Relaxed point defects in AsS (P21/c)

Each is one defect in a periodic cell, named by the atoms that it adds and removes. Nearby atoms may have rearranged, and its site needn't be the most stable one. Unless it was free, the lattice is the bulk crystal's, which may come from another functional.

Zr in place of one As atom (As31S32Zr, charge +1), loosely relaxed in r2SCAN+rVV10:
64
Lattice="8.8811 0 8.343 1.1023 9.5817 -8.3606 -1.1023 9.5817 8.3606" pbc="T T T"
As 1.51 10.061 -5.768
S 3.053 9.412 -4.21
As 1.877 6.172 -2.674
S 1.964 12.282 -2.603
S 5.515 9.183 -1.865
As 1.086 4.135 -1.401
As 1.04 13.994 -1.449
As 3.93 6.017 -1.19
S 1.949 9.082 -0.494
As 6.905 8.188 -0.37
S 2.637 14.627 0.06
S 2.705 4.583 0.202
As 3.177 10.859 0.261
S 7.944 10.074 0.376
As 1.386 17.776 1.204
As 1.256 8.055 1.327
As 6.033 12.915 1.404
S 1.309 2.238 1.469
S 1.527 11.69 1.614
S 4.501 9.694 1.679
S 4.992 5.074 2.319
S 8.117 6.809 2.547
S 4.922 14.572 2.459
As 3.386 17.964 2.741
As 3.339 8.116 2.765
As 0.534 10.003 2.755
As 8.144 12.82 2.807
S 1.359 5.329 3.686
As 6.362 6.104 3.801
S 1.5 14.779 3.835
As 6.313 15.722 3.83
S 6.669 9.763 4.209
S 2.094 9.295 4.257
As 2.511 3.494 4.41
As 2.807 13.054 4.474
S 7.379 4.199 4.576
S 7.5 13.924 4.602
As 5.509 1.239 5.408
As 0.715 6.358 5.526
As 5.695 11.255 5.604
S 3.901 4.562 5.832
As 8.11 8.886 5.751
S 1.186 12.075 5.908
S 4.059 14.146 6.021
S 4.219 10.005 6.842
S 7.539 16.99 6.757
As 7.54 1.475 6.894
As 2.814 6.194 6.93
S 6.813 7.483 6.943
As 7.768 11.007 7.045
S 1.034 9.26 7.78
S 6.168 4.462 8.235
S 6.39 14.094 8.198
As 5.396 8.637 8.307
Zr 2.23 11.39 8.479
S 6.922 10.217 8.92
As 4.972 13.023 9.601
As 7.784 5.141 9.703
As 7.936 14.653 9.792
S 3.384 10.205 10.279
S 6.829 6.891 10.777
As 6.987 12.728 11.141
S 5.813 9.699 12.375
As 7.364 9.119 13.955

Zr in place of one As atom (As31S32Zr, atomic moments summing to 0.6 μB), relaxed in r2SCAN+rVV10:
64
Lattice="8.8811 0 8.343 1.1023 9.5817 -8.3606 -1.1023 9.5817 8.3606" pbc="T T T"
As 1.493 10.034 -5.705
S 3.05 9.405 -4.132
As 1.832 6.13 -2.64
S 1.962 12.283 -2.618
S 5.532 9.19 -1.875
As 1.034 13.991 -1.463
As 1.149 4.038 -1.339
As 3.912 6.108 -1.251
S 1.95 9.074 -0.522
As 6.904 8.189 -0.369
S 2.627 14.616 0.054
S 2.769 4.509 0.214
As 3.18 10.842 0.242
S 7.951 10.064 0.389
As 1.253 8.046 1.297
As 1.365 17.782 1.251
As 6.036 12.937 1.392
S 1.253 2.241 1.562
S 1.538 11.675 1.601
S 4.511 9.681 1.653
S 5.006 5.094 2.31
S 4.945 14.627 2.412
S 8.148 6.807 2.539
As 3.339 8.1 2.728
As 0.541 9.992 2.74
As 8.134 12.818 2.813
As 3.373 17.987 2.774
S 1.359 5.332 3.68
As 6.391 6.105 3.785
S 1.445 14.779 3.837
As 6.328 15.759 3.802
S 2.108 9.277 4.233
S 6.648 9.784 4.206
As 2.514 3.489 4.39
As 2.82 13.109 4.47
S 7.382 4.198 4.572
S 7.479 13.943 4.594
As 5.537 1.246 5.411
As 0.711 6.361 5.521
As 5.657 11.253 5.628
As 8.095 8.891 5.732
S 3.896 4.572 5.824
S 1.263 12.054 5.896
S 4.069 14.25 5.977
S 7.537 16.993 6.758
As 7.561 1.468 6.913
As 2.803 6.194 6.933
S 6.795 7.497 6.933
S 4.2 10.007 6.871
As 7.746 11.008 7.04
S 0.975 9.267 7.798
S 6.201 4.447 8.223
S 6.383 14.069 8.191
As 5.374 8.639 8.318
Zr 2.178 11.413 8.493
S 6.92 10.211 8.919
As 4.944 13.012 9.592
As 7.817 5.117 9.7
As 7.929 14.628 9.786
S 3.387 10.197 10.305
S 6.876 6.888 10.76
As 6.964 12.715 11.134
S 5.839 9.696 12.388
As 7.393 9.123 13.975

Zr in place of one As atom (As31S32Zr, charge -1), loosely relaxed in r2SCAN+rVV10:
64
Lattice="8.8811 0 8.343 1.1023 9.5817 -8.3606 -1.1023 9.5817 8.3606" pbc="T T T"
Zr 1.299 10.48 -5.267
S 3.016 9.63 -3.772
As 1.932 6.38 -3.031
S 1.961 12.285 -2.733
As 0.982 4.561 -1.566
S 5.534 9.436 -1.61
As 3.923 6.275 -1.455
As 0.946 13.985 -1.549
S 2.182 9.04 -0.288
As 6.895 8.357 -0.177
S 2.534 5.186 -0.013
S 2.476 14.516 0.045
S 8.134 10.198 0.41
As 3.196 10.919 0.477
As 6.262 12.824 1.275
S 1.227 2.378 1.365
As 1.407 8.056 1.513
As 0.93 17.928 1.513
S 1.421 11.696 1.654
S 4.526 9.935 2.035
S 4.979 5.023 2.215
S 5.019 14.366 2.35
S 8.171 6.658 2.481
As 0.435 9.994 2.772
As 8.304 12.853 2.762
As 2.961 18.026 2.937
As 3.393 8.297 3.079
S 1.471 5.41 3.686
As 6.362 6.039 3.69
S 7.975 9.561 3.747
S 1.633 14.781 3.654
As 6.299 15.534 3.806
As 2.605 3.551 4.385
S 1.925 9.419 4.411
S 7.34 4.146 4.521
As 2.65 12.955 4.61
S 7.49 13.752 4.597
As 5.562 1.366 5.521
As 0.733 6.388 5.532
As 5.429 11.088 5.533
S 0.809 12.334 5.804
S 3.902 4.558 5.928
As 8.661 9.025 5.861
S 3.943 14.093 6.062
S 4.314 9.337 6.514
S 7.306 7.387 6.679
As 7.466 11.046 6.765
S 7.383 17.001 6.844
As 7.707 1.507 6.866
As 2.748 6.144 7.057
As 5.653 8.309 7.968
S 0.762 9.066 7.984
S 6.386 4.503 8.206
S 6.398 13.998 8.154
As 1.858 10.961 8.589
S 6.866 10.078 8.705
As 4.957 12.916 9.523
As 7.938 5.232 9.727
As 7.946 14.482 9.759
S 3.092 10.022 10.25
S 6.875 6.843 10.901
As 6.933 12.621 11.104
S 5.641 9.65 12.433
As 7.252 9.026 13.946

Zr in place of one As atom (As31S32Zr, charge +3), loosely relaxed in r2SCAN+rVV10:
64
Lattice="8.8811 0 8.343 1.1023 9.5817 -8.3606 -1.1023 9.5817 8.3606" pbc="T T T"
S 2.179 9.071 -4.517
As 2.026 6.242 -2.66
S 1.815 12.54 -2.23
S 5.425 9.221 -2.019
As 0.76 14.405 -1.621
As 1.069 4.344 -1.348
As 4.054 5.89 -1.194
As 6.762 8.094 -0.596
S 2.164 8.805 -0.267
S 2.343 15.285 0.026
S 2.642 4.846 0.247
S 7.796 10.018 0.246
As 3.307 10.707 0.314
As 1.406 17.301 0.853
As 6.004 12.958 1.174
S 0.725 1.96 1.407
S 1.645 11.659 1.516
As 1.38 7.991 1.627
S 4.668 9.683 1.819
S 8.108 7.172 2.366
S 4.91 14.494 2.374
S 5.11 5.264 2.456
Zr 9.212 9.903 2.488
As 8.056 12.698 2.639
As 0.651 10.092 2.814
As 2.941 17.778 2.841
As 3.472 8.207 3.022
S 1.448 5.123 3.595
As 6.461 6.403 3.84
S 1.539 14.825 3.832
As 6.314 15.502 3.83
S 7.445 9.714 4.305
S 2.211 9.511 4.386
As 2.558 12.905 4.534
S 7.443 13.635 4.542
As 2.414 3.417 4.696
S 7.636 4.641 4.654
As 0.717 6.482 5.168
As 5.466 1.344 5.38
As 5.953 11.031 5.638
S 0.81 12.195 5.823
S 3.978 13.819 6.034
S 3.754 4.625 6.08
As 8.787 9.007 6.206
S 4.692 9.453 6.548
S 7.481 17.051 6.554
As 2.739 6.5 6.688
As 7.521 1.535 6.831
S 7.506 7.433 7.112
As 7.864 11.079 7.311
S 1.062 9.09 7.628
S 6.272 4.547 8.16
As 5.749 8.369 8.249
S 6.393 14.177 8.271
As 1.614 10.98 8.774
S 6.879 10.149 9.052
As 7.882 5.058 9.708
As 7.966 14.918 9.738
As 5.091 13.133 9.833
S 2.863 10.005 10.405
S 6.943 6.713 10.938
As 7.19 13.077 11.248
S 5.731 9.89 12.256
As 7.29 9.218 13.782

Zr in place of one As atom (As31S32Zr, charge +2, atomic moments summing to 0.6 μB), relaxed in r2SCAN+rVV10:
64
Lattice="8.8811 0 8.343 1.1023 9.5817 -8.3606 -1.1023 9.5817 8.3606" pbc="T T T"
S 2.189 9.262 -4.308
As 2.015 6.236 -2.676
S 1.97 12.278 -2.519
S 5.434 9.218 -2.025
As 1.053 4.336 -1.354
As 1.065 14.039 -1.433
As 4.03 5.912 -1.188
As 6.757 8.143 -0.55
S 2.154 8.886 -0.318
S 2.669 14.742 0.041
S 2.614 4.858 0.246
S 7.741 10.103 0.249
As 3.276 10.767 0.352
As 1.086 17.693 1.065
As 5.97 12.976 1.228
S 0.817 2.067 1.389
As 1.36 7.991 1.537
S 1.58 11.657 1.566
S 4.599 9.701 1.875
S 5.153 5.306 2.346
S 8.156 7.215 2.395
Zr 9.337 9.971 2.469
S 4.931 14.516 2.469
As 8.061 12.734 2.648
As 0.572 10.035 2.791
As 2.798 17.859 2.864
As 3.402 8.17 3.012
S 1.362 5.247 3.649
As 6.453 6.413 3.8
S 1.558 14.801 3.837
As 6.378 15.493 3.898
S 7.396 9.704 4.25
As 2.479 3.427 4.419
S 2.085 9.411 4.381
S 7.629 4.643 4.61
As 2.561 12.882 4.563
S 7.529 13.641 4.586
As 5.449 1.331 5.323
As 0.738 6.343 5.457
As 5.922 11.033 5.573
S 3.901 4.528 5.794
S 0.802 12.183 5.833
As 8.672 8.952 6.139
S 3.961 13.828 6.067
S 4.607 9.508 6.523
S 7.492 17.096 6.634
As 7.47 1.582 6.815
As 2.858 6.217 6.841
S 7.371 7.416 7.093
As 7.827 11.05 7.246
S 0.963 9.091 7.721
S 6.198 4.574 8.183
As 5.656 8.428 8.23
S 6.496 14.261 8.208
As 1.671 10.987 8.759
S 6.844 10.184 9.019
As 7.855 5.093 9.687
As 5.174 13.196 9.735
As 8.044 15.005 9.711
S 2.87 10.001 10.42
S 6.933 6.742 10.931
As 7.241 13.13 11.196
S 5.758 9.854 12.261
As 7.3 9.24 13.838

Zr in place of one As atom (As31S32Zr, charge -2, atomic moments summing to 0.5 μB), loosely relaxed in r2SCAN+rVV10:
64
Lattice="8.8811 0 8.343 1.1023 9.5817 -8.3606 -1.1023 9.5817 8.3606" pbc="T T T"
Zr 1.252 10.604 -5.136
S 3.018 9.76 -3.67
As 1.979 6.392 -2.997
S 1.905 12.375 -2.745
S 5.548 9.312 -1.747
As 0.885 14.097 -1.61
As 0.996 4.567 -1.547
As 3.957 6.236 -1.416
As 6.917 8.265 -0.292
S 2.133 8.997 -0.329
S 2.546 5.177 0.017
S 2.418 14.585 0.014
S 8.031 10.141 0.39
As 3.223 10.877 0.35
As 5.976 12.898 1.131
S 1.271 2.437 1.494
As 1.393 8.05 1.507
S 1.508 11.709 1.586
As 0.84 18.042 1.645
S 4.578 9.884 1.895
S 4.994 4.919 2.232
S 4.909 14.486 2.294
S 8.107 6.701 2.523
As 8.272 12.727 2.675
As 0.525 10.037 2.76
As 3.444 8.292 2.99
As 2.887 18.1 3.042
S 1.488 5.468 3.673
As 6.323 5.992 3.72
S 1.664 14.794 3.68
S 7.926 9.621 3.81
As 6.308 15.454 3.804
As 2.585 3.595 4.385
S 2.047 9.451 4.365
S 7.383 4.134 4.535
S 7.463 13.642 4.533
As 2.654 12.957 4.622
As 5.543 1.337 5.48
As 0.767 6.47 5.5
As 5.486 11.072 5.626
S 0.799 12.342 5.8
S 3.883 4.588 5.937
As 8.644 8.96 5.858
S 3.962 14.034 6.105
S 4.329 9.352 6.619
S 7.27 7.333 6.686
S 7.481 17.018 6.759
As 7.638 1.523 6.9
As 7.529 10.991 6.86
As 2.747 6.18 7.066
As 5.66 8.253 8.016
S 0.701 9.123 8.081
S 6.255 4.53 8.175
S 6.447 13.997 8.172
As 1.833 10.993 8.656
S 6.918 10.001 8.778
As 5.034 12.857 9.53
As 7.878 5.11 9.708
As 7.964 14.58 9.773
S 3.067 10.013 10.3
S 6.901 6.758 10.922
As 7.024 12.662 11.104
S 5.713 9.704 12.401
As 7.319 9.119 13.935

Ru in place of one As atom (As31RuS32, charge +2, atomic moments summing to 0.8 μB), loosely relaxed in r2SCAN+rVV10:
64
Lattice="8.8811 0 8.343 1.1023 9.5817 -8.3606 -1.1023 9.5817 8.3606" pbc="T T T"
As 1.525 9.831 -5.673
S 3.021 9.268 -4.049
As 1.78 6.206 -2.759
S 2.327 12.866 -2.257
S 5.565 9.191 -1.912
As 1.034 14.51 -1.532
As 1.02 4.242 -1.398
As 3.849 6.088 -1.295
S 1.98 9.067 -0.625
As 6.858 8.16 -0.351
S 2.601 15.288 0.007
As 3.282 10.788 0.118
S 2.548 4.92 0.164
S 7.904 10.041 0.414
As 1.152 8.144 1.193
S 1.651 11.781 1.362
As 6.057 12.892 1.4
As 1.431 17.442 1.396
S 1.458 1.928 1.564
S 4.495 9.622 1.62
S 4.995 5.164 2.329
S 8.133 6.886 2.502
As 0.526 10.199 2.513
S 4.981 14.546 2.47
As 3.219 8.101 2.654
As 8.12 12.681 2.858
As 3.368 17.675 3.012
S 1.384 5.543 3.618
As 6.396 6.173 3.793
S 1.385 14.794 3.763
As 6.363 15.585 3.924
S 2 9.413 4.085
S 6.667 9.609 4.068
As 2.583 12.993 4.513
As 2.775 4.136 4.606
S 7.41 4.286 4.587
S 7.434 13.709 4.683
As 5.569 1.28 5.437
As 0.768 6.87 5.369
As 5.285 10.684 5.467
As 8.245 9 5.637
S 0.935 12.143 5.838
S 3.88 5.658 5.924
S 3.911 14.093 5.969
S 4.202 9.041 6.746
S 7.344 7.293 6.808
S 7.534 17.004 6.779
As 7.331 10.957 6.937
As 7.552 1.515 6.995
Ru 2.52 7.053 6.986
S 1.079 8.915 7.908
As 5.698 8.047 8.18
S 6.315 14.123 8.2
S 6.279 4.426 8.291
S 6.72 9.985 8.821
As 2.194 10.788 8.801
As 4.948 13.043 9.659
As 7.867 5.023 9.824
As 7.886 14.694 9.765
S 3.459 9.678 10.306
S 6.979 6.757 10.984
As 6.984 12.795 11.149
S 5.898 9.738 12.421
As 7.38 9.16 14.045

Ru in place of one As atom (As31RuS32, charge +3), loosely relaxed in r2SCAN+rVV10:
64
Lattice="8.8811 0 8.343 1.1023 9.5817 -8.3606 -1.1023 9.5817 8.3606" pbc="T T T"
As 1.661 9.767 -5.284
S 3.231 9.344 -3.7
As 1.712 6.155 -3.017
S 3.418 13.431 -1.936
S 5.879 9.198 -1.83
As 0.899 4.359 -1.462
As 3.746 6.143 -1.508
S 1.444 8.785 -0.886
As 2.535 15.114 -0.631
As 7.097 7.936 -0.394
As 2.915 10.352 -0.218
S 2.442 5.108 0.07
S 8.24 9.692 0.578
As 0.571 7.941 0.963
S 4.084 9.029 1.221
S 1.522 11.487 1.171
As 6.139 11.908 1.623
As 1.638 17.51 1.772
S 1.385 2.019 1.987
S 5.139 5.395 2.128
As 0.126 10.078 2.195
S 8.443 6.761 2.273
As 2.689 7.699 2.297
S 4.803 13.537 2.328
As 8.144 12.343 3.08
As 3.616 17.9 3.257
As 6.647 6.28 3.559
S 1.356 14.537 3.641
As 5.97 15.07 3.565
S 1.8 9.314 3.825
S 6.129 9.525 4.023
S 0.553 5.937 4.14
S 7.432 4.354 4.459
As 2.57 4.872 4.473
As 2.42 12.784 4.603
S 7.271 13.593 4.656
S 3.733 6.727 5.26
As 0.835 7.824 5.316
As 7.833 8.822 5.426
As 5.973 1.226 5.537
As 5.205 10.921 5.526
S 0.754 12.11 5.979
S 3.775 13.997 5.96
As 7.47 11.013 6.624
S 7.704 16.666 6.677
S 6.887 7.38 6.888
Ru 2.607 7.617 6.925
S 4.104 9.561 7.07
As 7.651 1.679 7.444
S 6.42 14.034 8.018
S 6.185 3.491 8.243
S 1.101 9.096 8.289
As 5.627 8.498 8.391
S 6.912 10.365 8.671
S 3.075 6.491 8.851
As 2.091 11.059 9.122
As 4.935 13.169 9.502
As 8.049 14.472 9.577
As 7.715 4.508 9.731
S 6.455 6.186 10.451
S 3.518 10.043 10.566
As 6.909 12.768 11.04
S 6.326 9.603 12.601
As 7.556 8.994 14.372

V in place of one As atom (As31S32V, charge +4, atomic moments summing to 1.6 μB), relaxed in r2SCAN+rVV10:
64
Lattice="8.8811 0 8.343 1.1023 9.5817 -8.3606 -1.1023 9.5817 8.3606" pbc="T T T"
As 1.635 9.913 -5.662
S 3.125 9.246 -4.075
As 1.876 6.226 -2.853
S 1.824 12.785 -2.421
As 0.441 14.497 -2.053
S 5.457 9.491 -1.683
As 1.18 4.207 -1.509
As 3.899 6.047 -1.32
S 3.063 15.529 -0.601
S 1.979 9.07 -0.405
As 6.843 8.359 -0.293
S 2.639 4.848 0.134
S 8.04 10.139 0.502
As 3.023 10.875 0.451
As 1.341 17.556 1.329
As 1.358 7.919 1.374
As 6.173 12.759 1.525
S 1.599 2.057 1.645
S 4.475 9.771 1.816
S 1.338 11.502 1.866
S 5.052 5.038 2.405
S 8.157 6.847 2.521
S 5.003 14.453 2.481
As 3.472 8.045 2.775
As 0.426 9.734 2.872
As 8.298 12.729 2.898
As 3.363 17.674 2.854
S 1.428 5.444 3.482
S 1.552 14.807 3.724
As 6.46 6.082 3.826
As 6.294 15.684 3.827
S 6.833 9.603 4.128
S 2.218 9.216 4.396
As 2.762 12.999 4.462
S 7.523 4.222 4.606
As 2.48 3.927 4.735
S 7.467 13.791 4.695
As 0.312 6.741 4.927
As 5.449 10.698 5.509
As 5.465 1.534 5.606
As 8.363 8.936 5.723
S 1.095 12.119 5.755
S 4.026 14.079 5.996
S 3.366 5.546 6.346
V 2.304 7.741 6.361
S 4.351 8.967 6.648
S 7.388 17.147 6.701
S 7.425 7.218 6.855
As 7.554 1.64 7.045
As 7.449 10.865 7.053
S 0.902 9.095 7.845
As 5.749 7.933 8.21
S 6.395 14.124 8.233
S 6.233 4.3 8.286
As 2.205 10.885 8.74
S 6.739 9.868 8.89
As 7.864 5.036 9.723
As 5.048 12.989 9.671
As 7.971 14.672 9.794
S 3.456 9.656 10.136
S 6.904 6.763 10.844
As 7.092 12.746 11.151
S 5.677 9.949 12.505
As 7.269 9.29 13.975

V in place of one As atom (As31S32V, charge +3, atomic moments summing to 2.5 μB), loosely relaxed in r2SCAN+rVV10:
64
Lattice="8.8811 0 8.343 1.1023 9.5817 -8.3606 -1.1023 9.5817 8.3606" pbc="T T T"
As 1.583 9.915 -5.714
S 3.056 9.333 -4.079
S 1.759 12.461 -2.798
As 1.907 6.296 -2.722
As 0.376 14.088 -2.143
S 5.496 9.281 -1.81
As 1.08 4.333 -1.398
As 3.948 6.127 -1.228
S 2.707 15.358 -1.122
S 1.944 9.095 -0.42
As 6.855 8.236 -0.321
S 2.615 4.951 0.186
As 3.045 10.914 0.338
S 7.982 10.086 0.397
As 1.431 17.608 1.293
As 1.338 8.04 1.418
As 6.083 12.952 1.362
S 1.47 2.125 1.636
S 4.51 9.864 1.712
S 1.422 11.643 1.764
S 5.046 5.022 2.413
S 5.009 14.612 2.461
S 8.126 6.87 2.565
As 3.493 8.164 2.739
As 8.106 12.576 2.822
As 0.516 9.932 2.876
As 3.385 17.811 2.901
S 1.612 5.475 3.546
S 1.528 14.885 3.812
As 6.42 6.09 3.851
As 6.286 15.606 4.003
S 6.744 9.605 4.172
S 2.309 9.348 4.354
As 2.542 3.705 4.602
As 2.662 13.053 4.56
S 7.501 4.258 4.657
S 7.302 13.553 4.685
As 0.176 6.45 4.923
As 5.495 1.319 5.462
As 5.442 10.751 5.609
As 8.367 8.97 5.679
S 0.975 12.223 5.834
S 3.995 14.104 6.053
V 2.347 7.843 6.314
S 3.313 5.081 6.367
S 7.495 17.045 6.755
As 7.55 1.546 6.933
S 7.485 7.273 6.881
S 4.416 9.104 6.868
As 7.526 10.911 7.04
S 0.974 9.211 7.843
S 6.383 4.511 8.345
As 5.88 8.028 8.287
S 6.413 14.119 8.276
As 2.144 11.029 8.764
S 6.926 9.937 8.932
As 5.08 12.971 9.713
As 7.977 14.713 9.849
As 7.959 4.962 9.91
S 3.417 9.858 10.215
S 7.071 6.677 11.195
As 7.11 12.788 11.217
S 5.743 9.739 12.395
As 7.298 9.192 13.956

Co in place of one As atom (As31CoS32, charge -2, atomic moments summing to 1.9 μB), relaxed in r2SCAN+rVV10:
64
Lattice="8.8811 0 8.343 1.1023 9.5817 -8.3606 -1.1023 9.5817 8.3606" pbc="T T T"
As 1.819 10.378 -5.879
S 3.299 9.568 -4.27
As 1.619 6.057 -2.79
S 1.936 12.266 -2.604
S 5.613 9.35 -1.909
As 3.721 6.432 -1.46
As 0.994 13.979 -1.476
As 1.166 4.217 -1.103
S 1.801 9.104 -0.543
As 6.891 8.196 -0.44
S 2.567 14.647 0.039
S 2.656 5.302 0.217
As 3.187 10.773 0.184
S 7.993 9.974 0.469
S 1.857 2.265 1.276
As 1.082 8.138 1.304
As 1.249 17.808 1.263
As 6.027 12.925 1.387
S 4.464 9.495 1.544
S 1.686 11.731 1.601
S 5.012 4.942 2.403
S 4.909 14.597 2.389
S 7.972 6.935 2.593
As 3.212 8.005 2.663
As 3.39 17.837 2.654
As 0.569 10.137 2.757
As 8.116 12.833 2.824
S 1.34 5.257 3.644
As 6.256 15.757 3.788
As 6.3 6.07 3.867
S 1.35 14.522 3.857
S 2.113 9.282 4.196
S 6.594 9.866 4.213
As 2.529 3.456 4.414
S 7.501 4.273 4.645
S 7.416 13.94 4.597
As 2.756 12.988 4.78
As 5.723 1.415 5.502
As 0.65 6.334 5.454
As 8.133 8.955 5.677
As 5.553 11.194 5.727
S 3.851 4.61 5.854
S 3.964 14.431 6.023
S 1.373 12.066 6.391
S 7.524 17.001 6.688
S 6.984 7.472 6.835
As 2.707 6.262 6.918
S 4.115 9.844 6.856
As 7.717 1.454 7.083
As 7.654 10.984 7.103
S 0.896 8.935 7.692
Co 2.258 10.777 8.115
S 6.195 4.452 8.224
As 5.279 8.525 8.348
S 6.413 14.143 8.272
S 6.851 10.116 8.957
As 7.786 5.147 9.71
As 5.077 12.942 9.68
As 7.915 14.845 9.84
S 3.502 9.789 9.936
S 6.829 6.901 10.792
As 7.133 12.861 11.182
S 5.968 9.873 12.453
As 7.525 9.148 14.07

Co in place of one As atom (As31CoS32, atomic moments summing to 1.9 μB), loosely relaxed in r2SCAN+rVV10:
64
Lattice="8.8811 0 8.343 1.1023 9.5817 -8.3606 -1.1023 9.5817 8.3606" pbc="T T T"
As 3.498 8.753 -5.24
S 1.716 10.003 -4.594
As 2.223 6.376 -2.916
S 1.89 12.318 -2.357
S 5.51 9.351 -1.808
As 1.166 4.549 -1.512
As 4.199 6.074 -1.383
As 1.035 14.101 -1.289
S 2.135 9.012 -0.396
As 6.881 8.309 -0.336
S 2.751 5.076 0.054
S 2.613 14.783 0.208
S 7.906 10.305 0.334
As 3.219 10.87 0.368
S 1.145 2.452 1.038
As 0.789 18.079 1.244
As 6.162 12.914 1.255
As 1.404 8.005 1.422
S 1.498 11.663 1.621
Co 9.734 10.57 1.834
S 4.572 9.798 1.853
S 5.029 4.891 2.402
S 5.095 14.455 2.472
S 8.011 6.862 2.593
As 8.29 12.662 2.614
As 0.553 9.956 2.77
As 3.441 8.175 2.918
S 1.763 14.832 3.667
S 1.414 5.247 3.79
As 6.323 6.012 3.866
As 6.512 15.399 3.956
S 7.016 9.606 4.167
S 2.096 9.333 4.338
As 2.681 12.923 4.498
As 2.439 3.378 4.592
S 7.517 4.221 4.631
S 7.676 13.54 4.559
As 5.541 1.343 5.396
As 0.799 6.364 5.591
As 5.74 10.864 5.57
S 0.881 12.326 5.747
As 8.481 8.87 5.774
S 3.884 4.426 5.984
S 4.081 13.895 5.988
S 4.473 9.362 6.677
As 7.613 1.623 6.812
S 7.512 17.124 6.788
S 7.339 7.292 6.924
As 2.874 6.157 7.024
As 7.775 10.915 7.066
S 0.963 9.092 7.858
S 6.348 4.55 8.194
As 5.702 8.231 8.192
S 6.434 14.108 8.254
As 1.905 11.023 8.587
S 6.963 9.992 8.897
As 7.975 5.106 9.718
As 5.12 12.908 9.674
As 7.95 14.786 9.835
S 2.76 10.19 10.535
S 7.027 6.72 10.993
As 7.16 12.807 11.174
S 5.749 9.716 12.348
As 7.35 9.19 13.898

Co in place of one As atom (As31CoS32, charge -1, atomic moments summing to 2.7 μB), loosely relaxed in r2SCAN+rVV10:
64
Lattice="8.8811 0 8.343 1.1023 9.5817 -8.3606 -1.1023 9.5817 8.3606" pbc="T T T"
As 1.533 10.104 -5.652
S 3.294 9.561 -4.28
As 1.922 6.098 -2.712
S 2.074 12.287 -2.626
S 5.446 9.315 -1.764
As 1.069 13.945 -1.459
As 3.963 6.114 -1.215
As 1.093 4.333 -1.129
S 2.016 9.082 -0.464
As 6.817 8.256 -0.299
S 2.642 14.646 0.034
S 2.628 5.12 0.341
As 3.225 10.845 0.343
S 7.944 10.085 0.433
As 1.209 8.086 1.327
As 6.038 12.978 1.413
As 1.221 17.681 1.365
S 1.143 2.283 1.517
S 1.573 11.707 1.648
S 4.475 9.662 1.821
S 5.104 5.057 2.321
S 4.904 14.619 2.432
As 3.472 18.091 2.485
S 8.201 6.851 2.602
As 0.458 10.043 2.714
As 3.236 8.083 2.838
As 8.113 12.913 2.886
S 1.284 5.347 3.651
As 6.419 6.114 3.811
As 6.252 15.814 3.789
S 7.004 9.639 3.988
S 1.518 14.424 3.98
As 2.551 3.578 4.347
S 1.922 9.269 4.277
S 7.414 14.039 4.649
S 7.455 4.259 4.667
As 2.728 12.757 4.93
As 5.773 10.988 5.33
As 5.465 1.367 5.514
As 0.605 6.355 5.5
As 8.461 8.94 5.6
S 3.886 4.752 5.763
S 4.055 14.03 6.216
S 1.104 12.061 6.442
S 4.434 9.6 6.451
S 7.35 17.018 6.722
S 7.271 7.446 6.803
As 7.806 11.026 6.833
As 2.714 6.306 6.896
As 7.54 1.5 6.954
S 0.545 8.909 7.718
As 5.599 8.468 8.024
S 6.193 4.516 8.25
S 6.582 14.1 8.283
Co 1.448 10.823 8.487
S 6.937 10.201 8.682
As 5.128 12.988 9.643
S 3.264 10.155 9.654
As 7.772 5.206 9.759
As 8.07 14.687 9.909
S 6.832 6.982 10.805
As 7.093 12.786 11.241
S 5.647 9.814 12.397
As 7.243 9.136 13.966

Co in place of one As atom (As31CoS32, charge +2), loosely relaxed in r2SCAN+rVV10:
64
Lattice="8.8811 0 8.343 1.1023 9.5817 -8.3606 -1.1023 9.5817 8.3606" pbc="T T T"
S 1.802 10.68 -5.823
S 2.131 9.052 -4.598
As 1.969 6.223 -2.851
S 2.131 12.308 -2.644
S 5.583 9.587 -1.654
As 1.08 13.952 -1.507
As 1.104 4.409 -1.35
As 4.032 6.083 -1.379
As 6.782 8.149 -0.402
S 2.237 9.102 -0.384
S 2.672 14.67 -0.019
S 2.692 5.071 0.155
As 3.284 10.953 0.438
S 8.024 9.827 0.67
As 1.031 17.365 0.876
As 6.057 13.115 1.238
As 1.407 8.089 1.387
S 1.509 11.736 1.62
S 4.586 9.875 1.967
Co 9.438 8.947 2.144
S 8.215 6.992 2.241
S 5.176 5.313 2.312
S 4.902 14.678 2.358
As 0.485 10.023 2.706
As 8.137 13.004 2.659
As 2.833 17.451 2.702
As 3.385 8.259 2.957
S 1.345 5.375 3.59
S 1.467 14.644 3.742
As 6.524 6.37 3.774
As 6.26 15.757 3.796
S 7.451 9.728 4.079
As 2.575 3.625 4.333
S 1.944 9.367 4.33
S 7.468 13.962 4.524
S 7.614 4.549 4.58
As 2.618 12.844 4.581
As 5.925 11.001 5.318
As 0.64 6.34 5.444
S 3.953 4.74 5.718
As 5.769 1.663 5.874
As 8.625 9.023 5.92
S 0.934 12.205 5.982
S 4.002 13.988 5.952
S 4.564 9.535 6.321
S 7.412 17.038 6.662
As 2.771 6.292 6.814
S 7.372 7.431 6.891
As 7.766 11.076 7.057
As 7.834 1.413 7.329
S 0.86 9.309 7.879
As 5.635 8.424 7.978
S 6.232 4.692 8.121
S 6.434 14.064 8.178
S 6.801 10.179 8.828
As 1.503 10.893 9.3
As 7.79 5.39 9.653
As 5.052 13.101 9.718
As 8.048 14.692 9.652
S 2.898 9.692 10.581
S 6.785 7.043 10.828
As 7.122 12.939 11.18
S 5.818 10.141 12.62
As 7.353 9.21 14.027
